Relaxed structures: P-4m2 InGaSb2(100) [zincblende (110)] on I41/amd ScVO4(100)

3 cells of InGaSb2(100) on 2 of ScVO4(100), with [001] along [001]; the film is strained by +1.6% and −4.2% in the plane and +1.6% along its normal. The learned potential PET-MAD placed the film on the substrate, for up to three pairs of terminations. DFT then relaxed up to 6 Å on each side of the interface, with the rest of the substrate held and the rest of the film rigid, and the same atoms of each slab alone.

The interface (15 Ga, 15 In, 96 O, 30 Sb, 24 Sc and 24 V atoms), relaxed in r2SCAN+rVV10:
204
Lattice="6.1175 0 0 0 13.5497 0 0 0 56" pbc="T T F"
O 5.814 -0.001 7.03
O 4.899 3.384 7.027
O 5.814 6.774 7.03
O 4.899 10.158 7.027
O 3.472 1.291 8.129
O 1.122 2.09 8.127
O 1.123 4.68 8.123
O 3.473 5.478 8.126
O 3.472 8.066 8.129
O 1.122 8.865 8.127
O 1.123 11.454 8.123
O 3.473 12.252 8.126
V 6.099 3.385 8.174
V 4.614 6.772 8.178
V 6.099 10.16 8.174
V 4.614 13.546 8.178
Sc 3.128 3.385 8.35
Sc 1.468 6.772 8.347
Sc 3.128 10.159 8.35
Sc 1.468 13.546 8.347
O 5.047 3.386 9.558
O 5.665 6.769 9.56
O 5.047 10.161 9.558
O 5.665 13.544 9.56
O 2.638 3.387 10.345
O 1.953 6.771 10.346
O 2.638 10.162 10.345
O 1.953 13.546 10.346
V 3.06 0 11.648
Sc 6.102 -0.001 11.623
O 4.147 1.305 11.647
O 0.444 2.082 11.647
V 1.531 3.386 11.647
Sc 4.611 3.388 11.621
O 0.441 4.69 11.649
V 3.06 6.775 11.648
Sc 6.102 6.774 11.623
O 4.147 8.08 11.647
O 0.444 8.857 11.647
V 1.531 10.161 11.647
Sc 4.611 10.163 11.621
O 0.441 11.465 11.649
O 4.147 5.47 11.651
O 4.147 12.244 11.651
O 1.966 0 12.945
O 2.622 3.387 12.945
O 1.966 6.775 12.945
O 2.622 10.162 12.945
O 5.681 0 13.715
O 5.025 3.387 13.715
O 5.681 6.775 13.715
O 5.025 10.162 13.715
Sc 1.529 0 15.024
V 4.588 0 15.024
O 3.495 1.309 15.024
O 1.093 2.079 15.024
V 0 3.387 15.024
Sc 3.059 3.387 15.024
O 1.093 4.696 15.024
O 3.495 5.466 15.024
Sc 1.529 6.775 15.024
V 4.588 6.775 15.024
O 3.495 8.084 15.024
O 1.093 8.854 15.024
V 0 10.162 15.024
Sc 3.059 10.162 15.024
O 1.093 11.471 15.024
O 3.495 12.241 15.024
O 5.681 0 16.332
O 5.025 3.387 16.332
O 5.681 6.775 16.332
O 5.025 10.162 16.332
O 1.966 0 17.102
O 2.622 3.387 17.102
O 1.966 6.775 17.102
O 2.622 10.162 17.102
Sc 0 0 18.411
V 3.059 0 18.411
O 4.152 1.309 18.411
O 0.436 2.079 18.411
V 1.529 3.387 18.411
Sc 4.588 3.387 18.411
O 0.436 4.696 18.411
O 4.152 5.466 18.411
Sc 0 6.775 18.411
V 3.059 6.775 18.411
O 4.152 8.084 18.411
O 0.436 8.854 18.411
V 1.529 10.162 18.411
Sc 4.588 10.162 18.411
O 0.436 11.471 18.411
O 4.152 12.241 18.411
O 1.966 0 19.72
O 2.622 3.387 19.72
O 1.966 6.775 19.72
O 2.622 10.162 19.72
O 5.681 0 20.49
O 5.025 3.387 20.49
O 5.681 6.775 20.49
O 5.025 10.162 20.49
V 4.59 0.009 21.789
O 3.494 1.311 21.791
O 1.09 2.084 21.799
V 0.004 3.389 21.778
Sc 3.045 3.39 21.801
O 1.089 4.695 21.797
O 3.493 5.468 21.793
Sc 1.546 6.785 21.803
V 4.59 6.769 21.79
O 3.508 8.078 21.797
O 1.096 8.851 21.788
V 0.013 10.164 21.79
Sc 3.08 10.164 21.781
O 1.096 11.477 21.785
O 3.508 12.25 21.796
Sc 1.545 13.543 21.801
O 5.696 0.024 23.094
O 4.988 3.391 23.067
O 5.694 6.756 23.096
O 5.049 10.166 23.101
O 2.657 10.166 23.836
O 2.622 3.395 23.907
O 1.979 6.808 23.899
O 1.983 13.527 23.895
Sc 4.559 3.395 25.038
Sc 0.009 6.82 25.11
Sc 0.009 13.52 25.104
O 4.03 1.37 25.213
O 0.354 2.094 25.151
V 1.474 3.395 25.185
O 0.349 4.693 25.157
O 4.027 5.416 25.218
O 0.453 8.863 25.175
V 1.583 10.169 25.167
Sc 4.585 10.169 25.168
O 0.459 11.479 25.167
V 3.03 13.544 25.249
V 3.03 6.795 25.251
O 4.232 8.032 25.256
O 4.232 12.307 25.261
O 2.722 10.169 26.388
O 1.865 6.9 26.49
O 1.861 13.45 26.486
O 2.414 3.398 26.583
Sb 5.564 1.247 28.247
Sb 5.572 5.625 28.247
Sb 5.724 10.207 28.162
In 1.201 3.432 28.532
In 1.12 7.848 28.493
In 1.112 12.57 28.497
Sb 3.03 7.952 30.52
Ga 4.467 10.212 30.48
Sb 3.028 12.473 30.521
Ga 4.439 1.188 30.605
Sb 3.011 3.438 30.629
Ga 4.438 5.688 30.603
In 1.321 3.44 32.834
In 1.372 7.982 32.781
Sb 5.809 10.214 32.802
In 1.372 12.446 32.782
Sb 5.844 1.158 32.853
Sb 5.844 5.72 32.852
Ga 4.403 1.18 35.073
Sb 2.981 3.438 35.075
Ga 4.403 5.697 35.073
Sb 2.981 7.955 35.075
Ga 4.403 10.213 35.073
Sb 2.981 12.472 35.075
Sb 5.826 1.181 37.331
In 1.343 3.438 37.334
Sb 5.826 5.698 37.331
In 1.343 7.954 37.334
Sb 5.826 10.214 37.331
In 1.343 12.471 37.334
Ga 4.403 1.18 39.589
Sb 2.981 3.438 39.591
Ga 4.403 5.697 39.589
Sb 2.981 7.955 39.591
Ga 4.403 10.213 39.589
Sb 2.981 12.472 39.591
Sb 5.826 1.181 41.846
In 1.343 3.438 41.849
Sb 5.826 5.698 41.846
In 1.343 7.954 41.849
Sb 5.826 10.214 41.846
In 1.343 12.471 41.849
Ga 4.403 1.18 44.104
Sb 2.981 3.438 44.106
Ga 4.403 5.697 44.104
Sb 2.981 7.955 44.106
Ga 4.403 10.213 44.104
Sb 2.981 12.472 44.106
Sb 5.874 1.178 46.302
Sb 5.874 5.695 46.302
Sb 5.874 10.211 46.302
In 1.426 3.437 46.475
In 1.426 7.954 46.475
In 1.426 12.47 46.475
Ga 3.965 1.179 48.105
Ga 3.965 5.695 48.105
Ga 3.965 10.212 48.105
Sb 2.811 3.436 48.962
Sb 2.811 7.952 48.962
Sb 2.811 12.469 48.962

The strained slab of P-4m2 InGaSb2(100) [zincblende (110)] alone (15 Ga, 15 In and 30 Sb atoms), relaxed in r2SCAN+rVV10:
60
Lattice="6.1175 0 0 0 13.5497 0 0 0 34.56" pbc="T T F"
Sb 5.53 1.187 6.832
Sb 5.53 5.703 6.832
Sb 5.53 10.22 6.832
In 0.876 3.445 7.543
In 0.876 7.962 7.542
In 0.876 12.479 7.542
Ga 4.436 1.187 9.262
Sb 2.989 3.446 9.333
Ga 4.436 5.704 9.263
Sb 2.989 7.962 9.333
Ga 4.436 10.22 9.263
Sb 2.989 12.479 9.333
Sb 5.792 1.188 11.573
In 1.32 3.447 11.589
Sb 5.792 5.705 11.573
In 1.32 7.963 11.589
Sb 5.792 10.221 11.573
In 1.32 12.48 11.589
Ga 4.385 1.187 13.837
Sb 2.963 3.445 13.839
Ga 4.385 5.704 13.837
Sb 2.963 7.962 13.839
Ga 4.385 10.22 13.837
Sb 2.963 12.479 13.839
Sb 5.807 1.188 16.095
In 1.325 3.445 16.098
Sb 5.807 5.705 16.095
In 1.325 7.961 16.098
Sb 5.807 10.221 16.095
In 1.325 12.478 16.098
Ga 4.385 1.187 18.353
Sb 2.963 3.445 18.355
Ga 4.385 5.704 18.353
Sb 2.963 7.962 18.355
Ga 4.385 10.22 18.353
Sb 2.963 12.479 18.355
Sb 5.807 1.188 20.611
In 1.325 3.445 20.613
Sb 5.807 5.705 20.611
In 1.325 7.961 20.613
Sb 5.807 10.221 20.611
In 1.325 12.478 20.613
Ga 4.385 1.187 22.868
Sb 2.963 3.445 22.87
Ga 4.385 5.704 22.868
Sb 2.963 7.962 22.87
Ga 4.385 10.22 22.868
Sb 2.963 12.479 22.87
Sb 5.856 1.185 25.066
Sb 5.856 5.702 25.066
Sb 5.856 10.218 25.066
In 1.407 3.444 25.239
In 1.407 7.961 25.239
In 1.407 12.477 25.239
Ga 3.946 1.186 26.87
Ga 3.946 5.702 26.87
Ga 3.946 10.219 26.87
Sb 2.793 3.443 27.726
Sb 2.793 7.959 27.726
Sb 2.793 12.476 27.726

The interface (15 Ga, 15 In, 96 O, 30 Sb, 24 Sc and 24 V atoms), relaxed in r2SCAN+rVV10:
204
Lattice="6.1175 0 0 0 13.5497 0 0 0 56" pbc="T T F"
O 5.814 -0.001 7.149
O 4.899 3.384 7.146
O 5.814 6.774 7.149
O 4.899 10.158 7.146
O 3.472 1.291 8.249
O 1.122 2.09 8.246
O 1.123 4.68 8.243
O 3.473 5.478 8.245
O 3.472 8.066 8.249
O 1.122 8.865 8.246
O 1.123 11.454 8.243
O 3.473 12.252 8.245
V 6.099 3.385 8.293
V 4.614 6.772 8.297
V 6.099 10.16 8.293
V 4.614 13.546 8.297
Sc 3.128 3.385 8.469
Sc 1.468 6.772 8.466
Sc 3.128 10.159 8.469
Sc 1.468 13.546 8.466
O 5.047 3.386 9.677
O 5.665 6.769 9.679
O 5.047 10.161 9.677
O 5.665 13.544 9.679
O 2.638 3.387 10.464
O 1.953 6.771 10.465
O 2.638 10.162 10.464
O 1.953 13.546 10.465
Sc 6.102 -0.001 11.742
Sc 4.611 3.388 11.741
Sc 6.102 6.774 11.742
Sc 4.611 10.163 11.741
V 3.06 0 11.767
O 4.147 1.305 11.766
O 0.444 2.082 11.767
V 1.531 3.386 11.767
O 0.441 4.69 11.768
O 4.147 5.47 11.771
V 3.06 6.775 11.767
O 4.147 8.08 11.766
O 0.444 8.857 11.767
V 1.531 10.161 11.767
O 0.441 11.465 11.768
O 4.147 12.244 11.771
O 1.966 0 13.064
O 2.622 3.387 13.064
O 1.966 6.775 13.064
O 2.622 10.162 13.064
O 5.681 0 13.834
O 5.025 3.387 13.834
O 5.681 6.775 13.834
O 5.025 10.162 13.834
Sc 1.529 0 15.143
V 4.588 0 15.143
O 3.495 1.309 15.143
O 1.093 2.079 15.143
V 0 3.387 15.143
Sc 3.059 3.387 15.143
O 1.093 4.696 15.143
O 3.495 5.466 15.143
Sc 1.529 6.775 15.143
V 4.588 6.775 15.143
O 3.495 8.084 15.143
O 1.093 8.854 15.143
V 0 10.162 15.143
Sc 3.059 10.162 15.143
O 1.093 11.471 15.143
O 3.495 12.241 15.143
O 5.681 0 16.452
O 5.025 3.387 16.452
O 5.681 6.775 16.452
O 5.025 10.162 16.452
O 1.966 0 17.222
O 2.622 3.387 17.222
O 1.966 6.775 17.222
O 2.622 10.162 17.222
Sc 0 0 18.53
V 3.059 0 18.53
O 4.152 1.309 18.53
O 0.436 2.079 18.53
V 1.529 3.387 18.53
Sc 4.588 3.387 18.53
O 0.436 4.696 18.53
O 4.152 5.466 18.53
Sc 0 6.775 18.53
V 3.059 6.775 18.53
O 4.152 8.084 18.53
O 0.436 8.854 18.53
V 1.529 10.162 18.53
Sc 4.588 10.162 18.53
O 0.436 11.471 18.53
O 4.152 12.241 18.53
O 1.966 0 19.839
O 2.622 3.387 19.839
O 1.966 6.775 19.839
O 2.622 10.162 19.839
O 5.681 0 20.609
O 5.025 3.387 20.609
O 5.681 6.775 20.609
O 5.025 10.162 20.609
V 4.598 0.015 21.914
O 3.487 1.309 21.922
O 1.092 2.084 21.925
V 0.004 3.388 21.89
Sc 3.032 3.388 21.935
O 1.091 4.692 21.924
O 3.487 5.467 21.922
Sc 1.564 6.783 21.941
V 4.598 6.761 21.914
O 3.515 8.069 21.931
O 1.108 8.844 21.9
V 0.033 10.163 21.895
Sc 3.112 10.163 21.883
O 1.108 11.482 21.899
O 3.515 12.257 21.932
Sc 1.564 13.543 21.941
O 5.705 0.042 23.218
O 4.958 3.388 23.158
O 5.705 6.735 23.218
O 5.068 10.163 23.198
O 2.695 10.164 23.923
O 2.622 3.39 24.074
O 1.982 6.802 24.072
O 1.983 13.525 24.072
Sc 4.556 3.39 25.108
O 0.309 2.092 25.209
O 0.309 4.686 25.209
Sc 0.032 6.843 25.233
O 0.485 8.861 25.204
V 1.613 10.164 25.242
O 0.483 11.466 25.203
Sc 0.034 13.484 25.233
V 1.422 3.389 25.316
Sc 4.611 10.165 25.259
O 3.914 1.421 25.423
O 3.918 5.36 25.421
V 3.028 6.799 25.433
O 4.269 7.997 25.37
O 4.27 12.334 25.371
V 3.027 13.531 25.433
O 2.76 10.165 26.461
O 1.875 7.006 26.695
O 1.874 13.322 26.694
O 2.153 3.39 26.845
Sb 5.87 10.165 28.101
Sb 5.651 1.173 28.205
Sb 5.651 5.608 28.206
Ga 1.036 3.39 28.503
Ga 1.039 7.77 28.469
Ga 1.038 12.559 28.47
In 4.334 10.166 30.423
In 4.234 1.144 30.577
Sb 2.592 3.391 30.644
In 4.234 5.638 30.577
Sb 2.656 7.926 30.577
Sb 2.656 12.406 30.577
Sb 5.891 1.117 32.826
Sb 5.891 5.664 32.826
Ga 1.197 7.93 32.81
Sb 5.859 10.165 32.789
Ga 1.197 12.401 32.81
Ga 1.158 3.391 32.855
In 4.247 1.131 35.078
Sb 2.613 3.391 35.075
In 4.247 5.647 35.078
Sb 2.613 7.907 35.075
In 4.247 10.164 35.078
Sb 2.613 12.424 35.075
Sb 5.886 1.132 37.335
Ga 1.19 3.39 37.333
Sb 5.886 5.648 37.335
Ga 1.19 7.906 37.333
Sb 5.886 10.165 37.335
Ga 1.19 12.423 37.333
In 4.247 1.131 39.593
Sb 2.613 3.391 39.591
In 4.247 5.647 39.593
Sb 2.613 7.907 39.591
In 4.247 10.164 39.593
Sb 2.613 12.424 39.591
Ga 1.19 3.39 41.849
Ga 1.19 7.906 41.849
Ga 1.19 12.423 41.849
Sb 5.886 1.132 41.85
Sb 5.886 5.648 41.85
Sb 5.886 10.165 41.85
In 4.247 1.131 44.109
Sb 2.613 3.391 44.106
In 4.247 5.647 44.109
Sb 2.613 7.907 44.106
In 4.247 10.164 44.109
Sb 2.613 12.424 44.106
Sb 5.925 1.131 46.36
Ga 1.241 3.388 46.421
Sb 5.925 5.647 46.36
Ga 1.241 7.905 46.421
Sb 5.925 10.164 46.36
Ga 1.241 12.421 46.421
In 3.798 1.13 48.138
In 3.798 5.647 48.138
In 3.798 10.164 48.138
Sb 2.35 3.386 48.852
Sb 2.35 7.903 48.852
Sb 2.35 12.419 48.852

The strained slab of P-4m2 InGaSb2(100) [zincblende (110)] alone (15 Ga, 15 In and 30 Sb atoms), relaxed in r2SCAN+rVV10:
60
Lattice="6.1175 0 0 0 13.5497 0 0 0 34.56" pbc="T T F"
Sb 5.667 1.131 6.817
Sb 5.667 5.648 6.817
Sb 5.667 10.164 6.817
Ga 0.694 3.389 7.699
Ga 0.694 7.906 7.699
Ga 0.694 12.422 7.698
In 4.257 1.132 9.286
In 4.257 5.648 9.286
In 4.257 10.165 9.286
Sb 2.598 3.39 9.521
Sb 2.598 7.906 9.521
Sb 2.598 12.423 9.521
Sb 5.818 1.132 11.648
Sb 5.818 5.649 11.649
Sb 5.818 10.165 11.648
Ga 1.135 3.39 11.743
Ga 1.134 7.907 11.743
Ga 1.135 12.423 11.743
In 4.22 1.131 13.959
Sb 2.585 3.392 13.957
In 4.22 5.648 13.959
Sb 2.585 7.908 13.957
In 4.22 10.165 13.959
Sb 2.585 12.425 13.957
Sb 5.858 1.133 16.216
Ga 1.162 3.39 16.214
Sb 5.858 5.649 16.216
Ga 1.162 7.907 16.214
Sb 5.858 10.166 16.216
Ga 1.162 12.424 16.214
In 4.22 1.131 18.475
Sb 2.585 3.392 18.472
In 4.22 5.648 18.475
Sb 2.585 7.908 18.472
In 4.22 10.165 18.475
Sb 2.585 12.425 18.472
Sb 5.858 1.133 20.732
Ga 1.162 3.39 20.73
Sb 5.858 5.649 20.732
Ga 1.162 7.907 20.73
Sb 5.858 10.166 20.732
Ga 1.162 12.424 20.73
In 4.22 1.131 22.99
Sb 2.585 3.392 22.988
In 4.22 5.648 22.99
Sb 2.585 7.908 22.988
In 4.22 10.165 22.99
Sb 2.585 12.425 22.988
Sb 5.897 1.131 25.241
Sb 5.897 5.648 25.241
Sb 5.897 10.165 25.241
Ga 1.214 3.389 25.302
Ga 1.214 7.905 25.302
Ga 1.214 12.422 25.302
In 3.77 1.131 27.019
In 3.77 5.648 27.019
In 3.77 10.164 27.019
Sb 2.322 3.387 27.733
Sb 2.322 7.904 27.733
Sb 2.322 12.42 27.733
